Relaxed structures from a DFT study of O on As's site at the Ga core of the 30° Shockley partial in GaAs (F-43m)

They can include metastable forms and reference structures, such as a clean host or a free molecule. Learned potentials proposed many of the starting structures, and made any amorphous part.

The defect in the dipole's cell (As287Ga288O, charge -1), relaxed in r2SCAN:
576
Lattice="21.4436 -19.6645 0.9696 20.3312 19.6645 -0.8532 0 0 16.0337" pbc="T T T"
As 12.502 9.4 -0.356
Ga 28.738 10.218 -0.283
As 17.211 6.135 -0.181
Ga 26.485 6.928 -0.193
As 19.496 9.399 -0.166
As 26.44 9.383 -0.202
Ga 14.832 10.23 -0.242
Ga 21.815 10.207 -0.156
As 14.844 12.693 -0.237
Ga 17.172 13.512 -0.153
Ga 24.117 13.474 -0.153
As 21.942 2.852 -0.057
Ga 17.282 3.684 -0.11
Ga 24.253 3.662 -0.079
As 24.175 6.117 -0.14
Ga 19.533 6.945 -0.145
As 21.806 12.663 -0.13
As 24.133 15.93 -0.085
As 17.223 15.971 -0.092
Ga 19.556 16.788 -0.043
As 12.983 -0.453 0.147
As 19.761 -0.41 0.075
Ga 15.233 0.416 0.061
Ga 22.072 0.399 0.06
Ga 12.996 -2.913 0.29
Ga 26.874 -2.864 0.255
As 29.299 -6.951 0.411
As 31.647 -3.609 0.402
Ga 10.736 -6.3 0.471
Ga 31.628 -6.079 0.502
As 10.763 -3.89 0.478
As 8.4 -7.009 0.597
Ga 6.098 -2.905 0.716
Ga 34.002 -2.789 0.828
As 6.134 -0.43 0.85
Ga 3.892 0.439 0.949
As 41.149 -0.41 1.056
Ga 38.827 0.417 1.069
As 34.132 -0.341 1.243
As 4.221 2.88 1.197
Ga 6.583 3.682 1.265
As 6.641 6.139 1.37
Ga 34.481 3.776 1.505
As 34.525 6.217 1.541
Ga 8.987 6.924 1.56
Ga 11.336 10.247 1.621
As 11.439 2.808 1.686
As 32.188 3.005 1.677
As 13.702 6.127 1.726
Ga 29.929 6.993 1.68
As 29.903 9.436 1.702
As 9.582 -0.617 1.765
Ga 13.758 3.673 1.804
As 27.648 6.117 1.802
Ga 16.031 6.948 1.807
As 16.008 9.404 1.775
As 22.972 9.388 1.847
Ga 18.332 10.222 1.833
Ga 25.284 10.197 1.811
As 25.266 12.651 1.836
As 25.421 2.848 1.929
As 18.458 2.861 1.921
Ga 20.775 3.671 1.935
Ga 27.73 3.652 1.855
As 20.699 6.125 1.87
Ga 23.015 6.932 1.864
As 18.335 12.68 1.853
Ga 20.657 13.492 1.882
Ga 23.016 16.773 1.947
As 30.055 -0.428 2.021
Ga 25.58 0.396 2.029
As 20.699 15.949 1.953
As 16.306 -0.409 2.121
As 23.267 -0.418 2.066
Ga 11.772 0.395 2.08
Ga 18.611 0.412 2.082
As 18.719 -16.787 2.188
Ga 21.03 -15.961 2.163
As 21.106 -13.503 2.246
As 21.058 -3.68 2.2
Ga 16.424 -2.862 2.221
Ga 23.373 -2.87 2.206
Ga 16.498 -12.656 2.311
Ga 23.425 -12.687 2.26
As 16.508 -10.205 2.336
As 23.453 -10.23 2.291
Ga 18.817 -9.397 2.292
Ga 25.778 -9.419 2.336
As 25.774 -6.963 2.313
As 18.798 -6.944 2.277
Ga 21.111 -6.133 2.263
As 14.128 -3.695 2.309
As 28.068 -3.689 2.299
Ga 30.396 -2.838 2.334
Ga 14.165 -6.149 2.354
Ga 28.1 -6.142 2.385
Ga 9.556 -3.006 2.408
Ga 32.179 0.658 2.384
As 30.456 -10.267 2.488
Ga 11.883 -9.429 2.469
As 11.868 -6.986 2.498
As 32.8 -6.946 2.538
Ga 7.239 -6.204 2.616
Ga 35.14 -6.148 2.736
As 7.25 -3.757 2.669
Ga 7.481 0.412 2.745
As 35.194 -3.692 2.805
Ga 37.542 -2.881 2.909
As 2.813 -0.425 2.952
Ga 0.523 0.422 2.989
As 37.788 -0.427 3.108
Ga 35.509 0.38 3.145
As 7.798 2.823 3.26
As 35.624 2.868 3.442
Ga 10.176 3.582 3.61
As 10.171 6.066 3.597
Ga 33.385 7.011 3.561
Ga 31.113 3.844 3.703
As 31.065 6.263 3.694
Ga 12.502 6.925 3.704
As 12.503 9.396 3.652
Ga 28.749 10.221 3.727
As 17.205 6.13 3.832
Ga 26.493 6.932 3.812
As 19.495 9.401 3.844
As 26.447 9.389 3.805
Ga 14.836 10.214 3.769
As 14.854 12.672 3.783
As 14.947 2.855 3.852
As 28.872 2.853 3.87
Ga 17.275 3.675 3.905
Ga 24.261 3.661 3.93
As 24.184 6.118 3.868
Ga 19.529 6.943 3.866
Ga 21.816 10.212 3.854
As 21.813 12.671 3.881
Ga 17.181 13.49 3.867
Ga 24.129 13.486 3.857
As 17.234 15.945 3.946
As 24.17 15.947 3.927
Ga 28.949 0.374 4.046
As 21.952 2.854 3.952
Ga 19.56 16.772 3.978
As 19.808 -0.41 4.08
As 26.663 -0.429 4.098
Ga 15.081 0.412 4.094
Ga 22.114 0.403 4.069
As 22.182 -16.783 4.158
Ga 17.579 -15.956 4.213
Ga 24.51 -15.957 4.176
As 17.593 -3.68 4.223
As 24.549 -3.693 4.232
Ga 19.897 -2.862 4.195
As 12.75 -0.431 4.202
As 17.646 -13.496 4.293
As 24.587 -13.501 4.266
Ga 19.954 -12.68 4.26
Ga 26.919 -12.689 4.332
As 19.972 -10.222 4.292
Ga 22.288 -9.409 4.291
As 15.337 -6.951 4.343
As 22.275 -6.954 4.276
Ga 17.642 -6.132 4.283
Ga 24.597 -6.146 4.302
Ga 12.949 -2.879 4.302
Ga 26.872 -2.875 4.269
As 13.056 -10.22 4.442
As 26.956 -10.228 4.354
Ga 15.357 -9.4 4.352
As 29.307 -6.942 4.414
As 31.672 -3.596 4.411
Ga 29.292 -9.413 4.464
Ga 10.675 -6.133 4.489
Ga 31.64 -6.076 4.505
As 10.641 -3.653 4.5
As 8.39 -6.993 4.608
Ga 6.161 -2.905 4.722
Ga 34.058 -2.857 4.816
As 6.393 -0.439 4.816
Ga 4.057 0.413 4.934
Ga 32.275 0.661 4.861
As 34.411 -0.435 5.147
As 41.172 -0.428 5.099
Ga 38.9 0.421 5.151
As 4.243 2.869 5.198
Ga 6.594 3.67 5.26
As 6.649 6.131 5.367
Ga 34.533 3.772 5.467
As 34.546 6.212 5.537
Ga 8.99 6.922 5.561
Ga 11.334 10.246 5.627
As 11.396 2.784 5.716
As 32.259 2.98 5.66
As 13.69 6.109 5.738
Ga 29.926 6.998 5.728
As 29.902 9.439 5.725
Ga 13.738 3.648 5.821
As 27.642 6.127 5.82
Ga 16.021 6.94 5.82
As 16.001 9.4 5.793
Ga 18.329 10.215 5.847
Ga 25.283 10.19 5.82
As 25.261 12.643 5.85
As 18.465 2.861 5.928
Ga 20.781 3.671 5.944
Ga 27.715 3.667 5.862
As 20.701 6.125 5.878
Ga 23.017 6.93 5.871
As 22.971 9.385 5.855
As 18.335 12.672 5.877
Ga 20.656 13.49 5.896
As 30.299 -0.355 6.012
As 25.415 2.848 5.95
As 20.698 15.947 5.975
Ga 23.017 16.778 5.953
As 16.331 -0.414 6.07
As 23.252 -0.419 6.112
Ga 18.63 0.412 6.058
Ga 25.557 0.396 6.106
As 18.727 -16.78 6.2
Ga 21.037 -15.954 6.176
As 21.06 -3.68 6.214
Ga 16.425 -2.866 6.216
Ga 23.376 -2.871 6.219
As 21.109 -13.497 6.256
Ga 16.515 -12.656 6.313
Ga 23.426 -12.677 6.269
As 16.514 -10.206 6.347
As 23.457 -10.221 6.299
Ga 18.821 -9.396 6.302
Ga 25.784 -9.409 6.346
As 25.786 -6.95 6.32
As 18.799 -6.943 6.291
Ga 14.169 -6.152 6.348
Ga 21.112 -6.133 6.274
As 14.13 -3.7 6.288
As 28.095 -3.666 6.302
Ga 30.425 -2.796 6.338
Ga 11.635 0.385 6.275
Ga 11.883 -9.43 6.444
As 11.871 -6.989 6.439
Ga 28.116 -6.127 6.39
As 30.456 -10.269 6.494
As 32.795 -6.947 6.548
Ga 7.232 -6.217 6.638
Ga 9.524 -3.004 6.626
As 7.225 -3.774 6.715
Ga 35.14 -6.171 6.753
As 35.192 -3.721 6.827
Ga 37.529 -2.885 6.931
As 2.84 -0.418 6.92
Ga 7.342 0.43 6.945
Ga 0.541 0.419 6.999
As 37.768 -0.425 7.146
Ga 35.52 0.479 7.093
As 9.517 -0.611 7.254
As 7.759 2.848 7.287
As 35.63 2.92 7.451
Ga 10.153 3.599 7.632
As 10.161 6.075 7.608
Ga 33.387 7.011 7.561
Ga 31.134 3.72 7.711
As 31.096 6.176 7.698
Ga 12.498 6.926 7.71
As 12.5 9.395 7.657
Ga 28.738 10.214 7.744
As 17.209 6.136 7.84
Ga 26.485 6.926 7.833
As 26.441 9.38 7.817
Ga 14.829 10.226 7.787
As 14.838 12.688 7.817
As 14.966 2.854 7.859
As 28.866 2.87 7.883
Ga 17.281 3.685 7.909
Ga 24.258 3.661 7.949
As 24.176 6.116 7.882
Ga 19.532 6.945 7.874
As 19.495 9.399 7.856
Ga 21.814 10.207 7.863
As 21.805 12.663 7.893
Ga 17.169 13.499 7.883
Ga 24.116 13.474 7.867
As 24.132 15.929 7.939
Ga 29.133 0.429 8.034
As 21.947 2.851 7.966
As 17.21 15.957 7.978
Ga 19.548 16.779 8.001
As 19.769 -0.408 8.102
As 26.805 -0.411 8.101
Ga 15.231 0.416 8.077
Ga 22.084 0.4 8.099
As 22.187 -16.785 8.167
Ga 24.517 -15.961 8.18
Ga 17.6 -15.947 8.23
As 17.579 -3.675 8.233
As 24.564 -3.681 8.238
Ga 19.888 -2.86 8.205
As 12.981 -0.452 8.162
As 17.654 -13.489 8.304
As 24.588 -13.505 8.268
Ga 19.961 -12.675 8.271
Ga 26.922 -12.702 8.335
As 19.979 -10.218 8.301
Ga 22.294 -9.404 8.301
As 22.284 -6.948 8.283
Ga 17.632 -6.129 8.293
Ga 24.606 -6.136 8.308
Ga 12.995 -2.913 8.307
Ga 26.891 -2.866 8.273
As 13.037 -10.204 8.446
As 26.955 -10.238 8.36
Ga 15.348 -9.399 8.36
As 15.323 -6.947 8.353
As 29.299 -6.95 8.422
As 31.648 -3.605 8.421
Ga 29.288 -9.422 8.472
Ga 10.734 -6.298 8.489
Ga 31.627 -6.085 8.517
As 10.761 -3.889 8.494
As 8.399 -7.012 8.617
Ga 6.096 -2.904 8.736
Ga 34.025 -2.869 8.814
As 6.13 -0.429 8.876
As 34.259 -0.416 8.918
Ga 3.886 0.437 8.984
As 41.155 -0.418 9.13
Ga 38.842 0.409 9.215
As 4.216 2.878 9.22
Ga 6.579 3.679 9.283
As 6.637 6.134 9.387
Ga 34.535 3.783 9.516
As 34.545 6.222 9.542
Ga 8.984 6.919 9.575
Ga 11.331 10.237 9.632
As 11.437 2.809 9.702
As 32.247 3.01 9.744
As 13.7 6.129 9.743
Ga 29.943 6.971 9.723
As 29.909 9.42 9.724
As 9.583 -0.617 9.78
Ga 13.756 3.674 9.82
As 27.651 6.122 9.83
Ga 16.027 6.952 9.828
As 16.003 9.409 9.804
Ga 25.284 10.196 9.829
As 18.456 2.86 9.938
Ga 27.732 3.662 9.91
As 20.698 6.125 9.888
Ga 23.013 6.933 9.883
As 22.972 9.387 9.864
Ga 18.329 10.222 9.856
As 25.268 12.649 9.853
As 18.331 12.679 9.887
Ga 20.653 13.49 9.907
As 25.43 2.846 9.959
Ga 20.773 3.672 9.954
As 20.694 15.946 9.989
Ga 23.013 16.772 9.972
As 16.301 -0.41 10.137
As 23.302 -0.413 10.104
As 30.239 -0.413 10.135
Ga 11.771 0.396 10.095
Ga 18.604 0.412 10.099
Ga 25.632 0.395 10.103
Ga 32.431 0.62 10.135
As 18.725 -16.787 10.222
Ga 21.038 -15.963 10.19
As 21.068 -3.675 10.216
Ga 16.423 -2.862 10.238
Ga 23.386 -2.865 10.225
As 21.106 -13.504 10.267
Ga 16.517 -12.652 10.324
Ga 23.425 -12.688 10.278
As 16.515 -10.202 10.35
As 23.453 -10.229 10.308
Ga 18.823 -9.393 10.307
As 25.775 -6.96 10.328
As 18.804 -6.94 10.293
Ga 21.118 -6.128 10.279
As 14.128 -3.696 10.325
As 28.072 -3.683 10.312
Ga 25.777 -9.419 10.352
Ga 14.164 -6.15 10.37
Ga 28.102 -6.143 10.4
Ga 9.558 -3.005 10.425
Ga 30.411 -2.876 10.389
As 30.449 -10.275 10.505
Ga 11.884 -9.432 10.485
As 11.868 -6.989 10.513
As 32.782 -6.962 10.554
Ga 7.239 -6.203 10.634
As 7.253 -3.757 10.685
Ga 35.1 -6.105 10.774
Ga 7.488 0.413 10.762
As 35.083 -3.643 10.902
Ga 35.314 0.554 10.938
Ga 37.446 -2.881 10.951
As 2.803 -0.426 10.991
Ga 0.508 0.416 11.054
As 37.577 -0.415 11.195
As 7.8 2.824 11.277
As 35.638 2.94 11.496
Ga 10.177 3.584 11.627
As 10.17 6.066 11.615
Ga 33.39 7.001 11.58
O 33.535 0.455 11.702
As 31.089 6.205 11.719
Ga 12.501 6.929 11.721
As 12.497 9.401 11.669
Ga 28.751 10.221 11.741
Ga 31.175 3.768 11.843
As 17.203 6.129 11.848
Ga 26.492 6.937 11.837
As 26.447 9.392 11.822
Ga 14.824 10.239 11.79
As 14.829 12.705 11.81
As 14.944 2.856 11.869
As 28.899 2.858 11.908
Ga 17.273 3.675 11.92
As 24.183 6.12 11.885
Ga 19.527 6.942 11.883
As 19.497 9.398 11.862
Ga 21.816 10.21 11.871
As 21.817 12.668 11.898
Ga 17.16 13.513 11.888
Ga 24.132 13.484 11.873
As 24.177 15.944 11.942
As 21.949 2.854 11.967
Ga 24.258 3.665 11.951
As 17.193 15.97 11.973
Ga 19.526 16.782 11.998
As 19.802 -0.412 12.093
As 26.811 -0.408 12.145
Ga 15.076 0.413 12.11
Ga 22.106 0.402 12.081
As 22.174 -16.788 12.19
Ga 24.503 -15.963 12.2
Ga 17.597 -15.931 12.242
As 17.594 -3.681 12.239
As 24.564 -3.681 12.249
Ga 19.899 -2.863 12.21
As 12.747 -0.431 12.217
Ga 29.159 0.402 12.181
As 17.652 -13.477 12.316
As 24.576 -13.51 12.286
Ga 19.959 -12.668 12.28
As 19.977 -10.212 12.31
Ga 22.292 -9.401 12.309
As 22.282 -6.946 12.292
Ga 17.643 -6.133 12.299
Ga 24.605 -6.137 12.319
Ga 12.949 -2.88 12.318
Ga 26.89 -2.863 12.295
Ga 26.907 -12.706 12.35
As 26.935 -10.251 12.372
Ga 15.358 -9.402 12.368
As 15.338 -6.953 12.358
As 29.261 -6.994 12.433
As 31.565 -3.727 12.439
As 13.058 -10.228 12.453
Ga 29.265 -9.449 12.482
Ga 31.58 -6.158 12.522
Ga 10.677 -6.136 12.505
As 10.643 -3.655 12.516
As 8.392 -6.994 12.622
Ga 6.166 -2.905 12.737
As 6.405 -0.44 12.832
Ga 33.797 -2.672 12.867
Ga 4.073 0.411 12.95
As 41.067 -0.415 13.129
Ga 38.752 0.425 13.222
As 4.247 2.867 13.216
Ga 6.596 3.67 13.277
As 6.648 6.13 13.384
Ga 33.375 -0.247 13.456
Ga 34.413 3.771 13.54
As 34.537 6.213 13.559
Ga 8.99 6.921 13.58
Ga 11.333 10.248 13.649
As 32.263 2.709 13.705
As 11.397 2.786 13.734
Ga 29.937 6.993 13.734
As 29.904 9.436 13.733
Ga 13.738 3.651 13.838
As 13.689 6.112 13.756
As 27.647 6.127 13.833
Ga 16.02 6.943 13.833
As 16.001 9.403 13.802
Ga 25.283 10.192 13.836
As 18.462 2.86 13.942
Ga 27.717 3.666 13.89
As 20.7 6.124 13.893
Ga 23.015 6.931 13.887
As 22.972 9.385 13.871
Ga 18.328 10.219 13.859
As 25.263 12.644 13.865
As 18.335 12.677 13.881
Ga 20.656 13.492 13.905
As 25.414 2.847 13.96
Ga 20.776 3.671 13.957
As 20.701 15.949 13.973
Ga 23.019 16.778 13.959
As 16.325 -0.415 14.084
As 23.252 -0.419 14.108
As 30.592 -0.369 14.09
Ga 18.622 0.411 14.069
Ga 25.56 0.391 14.09
As 18.702 -16.777 14.238
Ga 21.018 -15.957 14.204
As 21.061 -3.68 14.229
Ga 16.425 -2.867 14.231
Ga 23.377 -2.87 14.233
As 21.099 -13.499 14.278
Ga 16.503 -12.655 14.336
Ga 23.417 -12.681 14.289
As 23.449 -10.225 14.318
Ga 18.819 -9.394 14.32
As 25.775 -6.959 14.341
As 18.799 -6.942 14.307
Ga 21.112 -6.132 14.291
As 14.13 -3.701 14.304
As 28.072 -3.686 14.331
Ga 11.638 0.386 14.293
As 16.511 -10.203 14.365
Ga 25.775 -9.416 14.365
Ga 14.17 -6.154 14.364
Ga 28.104 -6.142 14.413
Ga 30.383 -2.8 14.359
As 30.453 -10.272 14.512
Ga 11.886 -9.436 14.459
As 11.872 -6.994 14.454
As 32.784 -6.95 14.566
Ga 9.527 -3.005 14.642
Ga 7.234 -6.216 14.651
As 7.229 -3.774 14.73
Ga 35.107 -6.089 14.768
As 35.115 -3.626 14.817
Ga 37.457 -2.825 14.942
As 2.839 -0.418 14.918
Ga 0.537 0.417 14.982
Ga 7.352 0.432 14.959
As 37.464 -0.354 15.154
Ga 35.055 0.562 15.157
As 9.523 -0.612 15.272
As 7.764 2.85 15.304
As 35.585 2.958 15.507
Ga 31.165 3.723 15.623
As 10.163 6.077 15.626
Ga 33.376 7.013 15.582
Ga 10.156 3.601 15.65
As 31.087 6.18 15.709
Ga 12.499 6.93 15.731
Ga 29.125 0.393 15.939
As 14.966 2.854 15.876
As 28.886 2.856 15.877
As 26.78 -0.413 16.074
As 22.188 -16.788 16.18
Ga 24.516 -15.96 16.194
As 17.578 -3.676 16.249
Ga 19.886 -2.861 16.219
Ga 17.56 -15.936 16.258
As 17.64 -13.481 16.326
As 24.588 -13.505 16.284
Ga 19.949 -12.673 16.291
As 19.974 -10.217 16.319
Ga 22.289 -9.405 16.32
As 22.279 -6.95 16.302
Ga 17.631 -6.13 16.309
Ga 24.6 -6.14 16.328
As 24.553 -3.685 16.259
Ga 26.922 -12.702 16.351
As 26.954 -10.239 16.378
Ga 15.345 -9.398 16.378
As 15.323 -6.946 16.371
As 13.036 -10.202 16.466
Ga 29.287 -9.421 16.488
